Relaxed structures from a DFT study of gaseous Co(CO)2(NO)(OH2); name: aquadicarbonyl(nitrosyl)cobalt

They can include metastable forms and fragments. An ion may have rearranged or come apart. Learned potentials proposed many of the starting structures.

The neutral form of Co(CO)2(NO)(OH2) (2 C, 1 Co, 2 H, 1 N and 4 O atoms, singlet), relaxed in ωB97X-D3(BJ):
10
pbc="F F F"
Co 0.313 -0.183 0.129
C 0.796 -0.855 -1.516
O 1.166 -1.303 -2.492
C -0.613 -1.581 0.888
O -1.109 -2.475 1.384
N 1.437 0.728 1.058
O 2.24 1.305 1.695
O -1.391 1.081 -0.484
H -1.794 1.446 0.31
H -1.044 1.836 -0.972

The cation of Co(CO)2(NO)(OH2) (2 C, 1 Co, 2 H, 1 N and 4 O atoms, charge +1, doublet), relaxed in ωB97X-D3(BJ):
10
pbc="F F F"
Co 0.136 -0.208 -0.075
C 1.308 1.243 -0.722
O 1.953 2.089 -1.072
C -0.16 0.403 1.745
O -0.266 0.74 2.809
N 1.296 -1.609 -0.064
O 2.096 -2.259 0.412
O -1.775 -0.154 -0.856
H -2.043 -0.523 -1.706
H -2.545 0.279 -0.471

The anion of Co(CO)2(NO)(OH2) (2 C, 1 Co, 2 H, 1 N and 4 O atoms, charge -1, doublet), relaxed in ωB97X-D3(BJ):
10
pbc="F F F"
Co 0.582 -0.74 -0.011
C 0.818 -0.623 -1.749
O 0.942 -0.56 -2.9
C -0.406 -2.194 0.073
O -1.073 -3.14 0.096
N 1.05 0.349 1.219
O 1.246 1.205 2.04
O -1.359 2.154 0.32
H -0.688 2.234 1.008
H -1.112 1.314 -0.096

The neutral form of Co(CO)2(OH2) (2 C, 1 Co, 2 H and 3 O atoms, doublet), relaxed in ωB97X-D3(BJ):
8
pbc="F F F"
Co 0.017 -0.18 -0.35
C 1.644 -0.703 -0.862
O 2.653 -1.066 -1.268
C -1.519 -0.257 -1.254
O -2.461 -0.344 -1.903
O -0.127 0.543 1.659
H 0.66 0.898 2.081
H -0.867 1.109 1.896

The cation of Co(CO)2(OH2) (2 C, 1 Co, 2 H and 3 O atoms, charge +1, triplet), relaxed in ωB97X-D3(BJ):
8
pbc="F F F"
Co -0.018 -0.041 -0.11
C 1.496 -0.896 -0.97
O 2.362 -1.395 -1.478
C -1.383 -0.172 -1.478
O -2.165 -0.258 -2.277
O -0.088 0.77 1.755
H 0.125 1.682 1.99
H -0.328 0.31 2.569

The anion of Co(CO)2(OH2) (2 C, 1 Co, 2 H and 3 O atoms, charge -1, singlet), relaxed in ωB97X-D3(BJ):
8
pbc="F F F"
Co -0.231 -0.411 -1.025
C 1.503 -0.759 -1.23
O 2.646 -0.986 -1.357
C -1.945 -0.028 -0.732
O -3.071 0.229 -0.531
O 0.459 0.801 2.004
H 1.033 0.422 1.321
H -0.395 0.733 1.55
